Relaxed point defects in Nb3Te5Sb2 (I-43m)

Each is one defect in a periodic cell, named by the atoms that it adds and removes. Nearby atoms may have rearranged, and its site needn't be the most stable one. Unless it was free, the lattice is the bulk crystal's, which may come from another functional.

One interstitial H atom (HNb18Sb12Te30, charge +1), loosely relaxed in r2SCAN+rVV10:
61
Lattice="0 0 -9.853 0 9.853 0 14.7795 4.9265 -4.9265" pbc="T T T"
Te 13.145 6.512 -13.181
Sb 13.108 13.122 -13.146
Te 9.835 4.902 -12.326
Te 14.752 9.836 -12.321
Te 8.226 8.224 -11.472
Sb 11.471 8.193 -11.498
Te 11.429 11.43 -11.461
Sb 8.202 11.47 -11.5
Nb 4.923 4.898 -11.423
Nb 14.755 4.918 -11.413
Te 4.92 2.432 -9.881
Nb 9.835 3.353 -9.857
Te 2.443 4.875 -9.912
Te 7.38 4.9 -9.878
Te 12.29 4.906 -9.861
Nb 9.829 6.458 -9.866
Te 4.936 7.369 -9.906
Nb 3.352 9.837 -9.851
Nb 6.463 9.83 -9.868
Nb 13.201 9.834 -9.852
Te 14.733 12.302 -9.851
Te 14.744 7.365 -9.85
Nb 4.919 4.886 -8.36
Te 11.429 8.23 -8.257
Te 1.551 8.256 -8.273
Te 8.228 11.436 -8.259
Nb 14.752 14.755 -8.304
Sb 1.626 1.634 -8.214
Sb 8.195 8.195 -8.222
Sb 11.469 11.473 -8.216
H 3.636 6.16 -8.022
Te 9.824 4.912 -7.4
Te 4.915 9.834 -7.398
Te 14.746 9.824 -7.383
Sb 6.549 3.27 -6.58
Sb 13.115 6.543 -6.568
Te 3.294 3.334 -6.548
Te 6.475 6.512 -6.547
Nb 9.829 9.837 -6.486
Te 13.137 13.149 -6.539
Sb 3.11 6.7 -6.34
Nb 1.512 4.893 -4.91
Nb 8.273 4.914 -4.938
Nb 11.377 4.905 -4.937
Te 9.831 7.37 -4.94
Nb 4.915 8.303 -4.909
Nb 14.756 8.279 -4.926
Te 7.37 9.842 -4.934
Te 12.29 9.83 -4.931
Te 2.435 9.865 -4.924
Nb 4.903 11.394 -4.944
Nb 14.755 11.384 -4.932
Te 9.825 12.297 -4.932
Nb 9.83 9.826 -3.383
Sb 3.273 3.266 -3.297
Te 6.516 3.3 -3.34
Te 3.294 6.52 -3.265
Sb 6.556 6.548 -3.299
Te 4.907 9.851 -2.467
Te 1.575 1.582 -1.606
Sb 1.607 8.206 -1.632

One interstitial H atom (HNb18Sb12Te30, charge -1), loosely relaxed in r2SCAN+rVV10:
61
Lattice="0 0 -9.853 0 9.853 0 14.7795 4.9265 -4.9265" pbc="T T T"
Sb 13.152 13.18 -13.151
Te 13.129 6.572 -13.133
Te 9.853 4.939 -12.307
Te 14.762 9.873 -12.302
Te 8.182 8.206 -11.504
Sb 8.234 11.475 -11.479
Te 11.501 11.529 -11.498
Nb 4.914 4.928 -11.404
Sb 11.301 8.414 -11.293
H 10.244 9.456 -10.253
Te 4.928 2.463 -9.858
Te 7.374 4.917 -9.861
Te 4.912 7.389 -9.851
Nb 6.473 9.844 -9.868
Nb 0 3.383 -9.839
Nb 9.853 3.37 -9.848
Te 2.457 4.926 -9.842
Te 12.307 4.943 -9.839
Nb 9.825 6.443 -9.829
Nb -0.001 6.49 -9.849
Te 14.767 7.406 -9.844
Nb 3.371 9.863 -9.845
Nb 13.26 9.892 -9.813
Nb 4.921 4.922 -8.303
Te 8.238 11.457 -8.253
Sb 1.617 1.642 -8.211
Sb 8.231 8.231 -8.234
Te 11.498 8.208 -8.176
Te 1.604 8.256 -8.242
Sb 11.475 11.483 -8.222
Te 9.842 4.921 -7.38
Te 4.931 9.854 -7.394
Sb 6.566 3.295 -6.561
Sb 3.292 6.563 -6.562
Nb -0.001 0.012 -6.472
Te 3.309 3.316 -6.54
Te 6.529 6.539 -6.547
Sb 13.153 6.56 -6.526
Nb 9.85 9.86 -6.485
Te 13.156 13.168 -6.543
Nb 1.558 4.933 -4.924
Nb 8.292 4.935 -4.919
Nb 11.396 4.926 -4.93
Te 0.015 7.411 -4.92
Te 9.852 7.4 -4.917
Nb 4.915 8.306 -4.929
Te 2.457 9.864 -4.932
Te 7.374 9.851 -4.936
Te 12.306 9.868 -4.917
Nb 4.92 11.407 -4.933
Te 9.843 12.327 -4.934
Nb 0 0.012 -3.365
Nb 9.828 9.878 -3.413
Sb 3.29 3.295 -3.293
Te 6.529 3.307 -3.315
Te 3.305 6.539 -3.318
Sb 6.543 6.555 -3.3
Te 4.909 9.858 -2.468
Te 0.018 4.928 -2.444
Te 1.605 1.616 -1.597
Sb 1.634 8.231 -1.626

One interstitial H atom (HNb18Sb12Te30, atomic moments summing to 0.8 μB), loosely relaxed in r2SCAN+rVV10:
61
Lattice="0 0 -9.853 0 9.853 0 14.7795 4.9265 -4.9265" pbc="T T T"
Te 13.143 6.506 -13.176
Sb 13.118 13.117 -13.146
Te 9.836 4.907 -12.319
Te 14.75 9.83 -12.32
Te 8.223 8.233 -11.465
Sb 11.466 8.196 -11.493
Te 11.428 11.434 -11.457
Sb 8.202 11.475 -11.495
Nb 4.914 4.904 -11.427
Nb 14.755 14.761 -11.409
Te 4.912 2.444 -9.87
Nb 9.834 3.36 -9.851
Te 2.424 4.866 -9.919
Te 7.374 4.904 -9.865
Te 12.29 4.902 -9.857
Nb 9.828 6.461 -9.86
Te 4.942 7.384 -9.918
Te 14.742 7.36 -9.854
Nb 3.348 9.833 -9.853
Nb 6.465 9.841 -9.866
Nb 13.196 9.833 -9.85
Te 14.744 12.292 -9.849
Nb 4.893 4.921 -8.353
Te 11.428 8.23 -8.251
Te 8.229 11.442 -8.252
Nb 14.751 14.75 -8.303
Sb 1.618 1.617 -8.215
H 3.613 6.238 -8.183
Te 1.571 8.231 -8.248
Sb 8.196 8.203 -8.219
Sb 11.469 11.475 -8.213
Te 9.824 4.912 -7.392
Te 4.913 9.831 -7.393
Te 14.745 9.82 -7.387
Sb 6.536 3.284 -6.563
Sb 13.116 6.538 -6.566
Te 3.278 3.313 -6.546
Te 6.499 6.528 -6.539
Nb 9.832 9.839 -6.481
Te 13.139 13.146 -6.535
Sb 3.191 6.617 -6.379
Nb 1.499 4.881 -4.905
Nb 8.284 4.919 -4.924
Nb 11.378 4.901 -4.933
Te 9.835 7.374 -4.933
Nb 4.926 8.309 -4.903
Nb 14.75 8.273 -4.929
Te 2.436 9.847 -4.924
Te 7.373 9.85 -4.932
Te 12.291 9.831 -4.929
Nb 4.897 11.391 -4.931
Nb 14.757 11.378 -4.935
Te 9.824 12.3 -4.928
Nb 9.832 9.831 -3.381
Sb 3.266 3.26 -3.295
Te 6.513 3.306 -3.332
Te 3.295 6.517 -3.288
Sb 6.559 6.551 -3.295
Te 4.906 9.857 -2.465
Te 1.573 1.58 -1.607
Sb 1.605 8.203 -1.628
